Relaxed structures: Ca0.5Pb0.5Zr0.75Hf0.25O3/SrTi0.75Ge0.25O3 on Ba0.5Pb0.5TiO3(001)

Each layer is strained to the substrate's lattice, and an alloy is one ordered cell. In a superlattice, the layers' middles were held while the interfaces relaxed.

Bulk Ca0.5Pb0.5Zr0.75Hf0.25O3, strained in its (001) plane, started from a⁻a⁻c⁺ tilts (Ca0.5Pb0.5Zr0.75Hf0.25O3), relaxed in r2SCAN:
{"group": "P-1", "cell": {"a": 5.606, "b": 5.606, "c": 8.317, "alpha": 90.03, "beta": 90.06, "gamma": 90.0}, "sites": [["Ca", "2i", 0.0351, 0.497, 0.2517], ["Hf", "1h", 0.5, 0.5, 0.5], ["O", "2i", 0.0032, 0.9125, 0.25], ["O", "2i", 0.1886, 0.6877, 0.9523], ["O", "2i", 0.1916, 0.6888, 0.5464], ["O", "2i", 0.3011, 0.2003, 0.4651], ["O", "2i", 0.3038, 0.1963, 0.0346], ["O", "2i", 0.4579, 0.5665, 0.2513], ["Pb", "2i", 0.4758, 0.9972, 0.7495], ["Zr", "1a", 0, 0, 0], ["Zr", "1b", 0, 0, 0.5], ["Zr", "1e", 0.5, 0.5, 0]]}

Bulk Ca0.5Pb0.5Zr0.75Hf0.25O3, strained in its (001) plane, started from a⁻a⁻c⁻ tilts (Ca0.5Pb0.5Zr0.75Hf0.25O3), relaxed in r2SCAN:
{"group": "P-1", "cell": {"a": 5.606, "b": 5.606, "c": 8.364, "alpha": 90.03, "beta": 90.06, "gamma": 90.0}, "sites": [["Ca", "2i", 0.4912, 0.9915, 0.2654], ["Hf", "1h", 0.5, 0.5, 0.5], ["O", "2i", 0.0594, 0.9602, 0.2492], ["O", "2i", 0.1851, 0.3151, 0.9997], ["O", "2i", 0.2044, 0.7028, 0.5406], ["O", "2i", 0.3152, 0.815, 0.9495], ["O", "2i", 0.3154, 0.1863, 0.5], ["O", "2i", 0.4602, 0.5572, 0.2505], ["Pb", "2i", 0.008, 0.5076, 0.2434], ["Zr", "1a", 0, 0, 0], ["Zr", "1b", 0, 0, 0.5], ["Zr", "1e", 0.5, 0.5, 0]]}

Bulk SrTi0.75Ge0.25O3, strained in its (001) plane, started from a⁻a⁻c⁻ tilts (SrTi0.75Ge0.25O3), relaxed in r2SCAN:
{"group": "P-1", "cell": {"a": 5.606, "b": 5.606, "c": 7.658, "alpha": 90.0, "beta": 90.0, "gamma": 90.0}, "sites": [["Ge", "1h", 0.5, 0.5, 0.5], ["O", "2i", 0, 0.9996, 0.7491], ["O", "2i", 0.2501, 0.2503, 0.9998], ["O", "2i", 0.2504, 0.7499, 0.0002], ["O", "2i", 0.2537, 0.2539, 0.5002], ["O", "2i", 0.2539, 0.7464, 0.4998], ["O", "2i", 0.5, 0.5004, 0.7448], ["Sr", "2i", 0.0001, 0.5001, 0.748], ["Sr", "2i", 0.5, 0.9999, 0.748], ["Ti", "1a", 0, 0, 0], ["Ti", "1b", 0, 0, 0.5], ["Ti", "1e", 0.5, 0.5, 0]]}

A superlattice of the two layers (5 Ca, 3 Ge, 3 Hf, 72 O, 6 Pb, 13 Sr, 10 Ti and 8 Zr atoms), relaxed in r2SCAN:
120
Lattice="5.606 0 0 0 5.606 0 0.01 0.0221 47.7604" pbc="T T T"
Zr 0.003 0.009 0.125
Ti 2.755 2.802 0.078
O 4.352 3.969 0.227
O 3.9 1.199 0.346
Pb 5.576 2.734 2.044
Ca 2.789 5.41 2.024
O 2.499 2.992 2.052
O 0.457 5.568 2.141
O 3.835 1.044 3.764
O 4.498 3.887 3.899
Hf 2.8 2.794 4.143
Zr 5.581 0.005 4.195
O 1.108 1.69 4.436
O 1.734 4.517 4.534
O 5.106 0.031 6.249
Ca 2.775 0.197 6.216
O 3.17 2.562 6.216
Pb 0.015 2.938 6.225
O 1.755 4.556 7.92
O 1.104 1.711 8.029
Zr 0.004 0.008 8.317
Zr 2.807 2.811 8.317
O 4.51 3.912 8.604
O 3.859 1.066 8.713
Pb 5.595 2.678 10.4
O 2.435 3.049 10.407
Ca 2.824 5.419 10.41
O 0.495 5.599 10.396
O 3.867 1.086 12.089
O 4.488 3.93 12.185
Zr 0.006 0.012 12.475
Hf 2.809 2.815 12.475
O 1.129 1.7 12.765
O 1.75 4.544 12.861
Ca 2.793 0.211 14.54
O 3.183 2.581 14.543
O 5.122 0.032 14.554
Pb 0.022 2.953 14.55
O 1.759 4.566 16.244
O 1.106 1.72 16.352
Zr 5.598 0.022 16.613
Zr 2.817 2.822 16.622
O 4.535 3.899 16.881
O 3.848 1.059 17.018
Pb 0.008 2.715 18.728
O 2.49 3.045 18.711
Ca 2.791 5.44 18.736
O 0.458 5.605 18.689
O 3.866 1.072 20.46
O 4.544 3.9 20.63
Zr 0.042 0.024 20.749
Hf 2.806 2.816 20.777
O 1.098 1.756 21.018
O 1.795 4.581 20.979
Sr 2.816 0.106 22.945
O 3.037 2.758 22.877
Pb 5.587 2.967 22.924
O 5.414 5.572 22.872
O 1.43 1.375 24.749
O 1.441 4.201 24.725
Ti 5.606 0.157 24.8
Ti 2.828 2.936 24.831
O 4.234 1.405 24.948
O 4.186 4.222 24.928
O 0.117 5.583 26.726
Sr 2.81 0.067 26.766
O 2.707 2.806 26.774
Sr 0.017 2.899 26.758
Ti 0.03 0.066 28.625
O 4.2 1.445 28.586
Ge 2.811 2.857 28.635
O 4.178 4.203 28.593
O 1.425 1.438 28.678
O 1.43 4.2 28.687
Sr 2.825 0.028 30.53
O 5.583 0.014 30.531
O 2.845 2.814 30.5
Sr 5.609 2.847 30.529
Ti 0.01 0.022 32.444
O 1.413 1.425 32.444
O 4.214 1.425 32.438
Ti 2.813 2.825 32.444
O 1.413 4.226 32.45
O 4.213 4.226 32.444
Sr 2.814 0.023 34.374
O 5.612 0.027 34.365
Sr 0.01 2.824 34.373
O 2.818 2.821 34.398
Ti 0.01 0.022 36.273
O 1.433 1.445 36.273
O 4.193 1.445 36.279
Ge 2.813 2.825 36.273
O 1.433 4.205 36.267
O 4.193 4.206 36.273
O 2.809 2.83 38.148
O 0.015 0.018 38.18
Sr 2.813 0.022 38.172
Sr 0.01 2.826 38.172
Ti 5.537 0.036 40.102
O 1.451 1.433 40.076
O 4.256 1.426 40.134
Ti 2.723 2.838 40.105
O 1.449 4.222 40.071
O 4.248 4.24 40.13
Sr 2.76 0.037 42.027
Sr 5.597 2.864 42.019
O 0.131 5.618 42.017
O 2.749 2.84 42.062
O 4.226 1.462 43.815
O 4.203 4.231 43.842
Ti 5.569 0.08 43.918
Ge 2.809 2.864 43.946
O 1.451 1.459 44.003
O 1.46 4.21 44.032
O 5.438 0.043 45.82
Sr 2.807 0.08 45.787
O 3.026 2.784 45.821
Sr 0.015 2.902 45.768
O 1.248 1.689 47.633
O 1.672 4.403 47.633
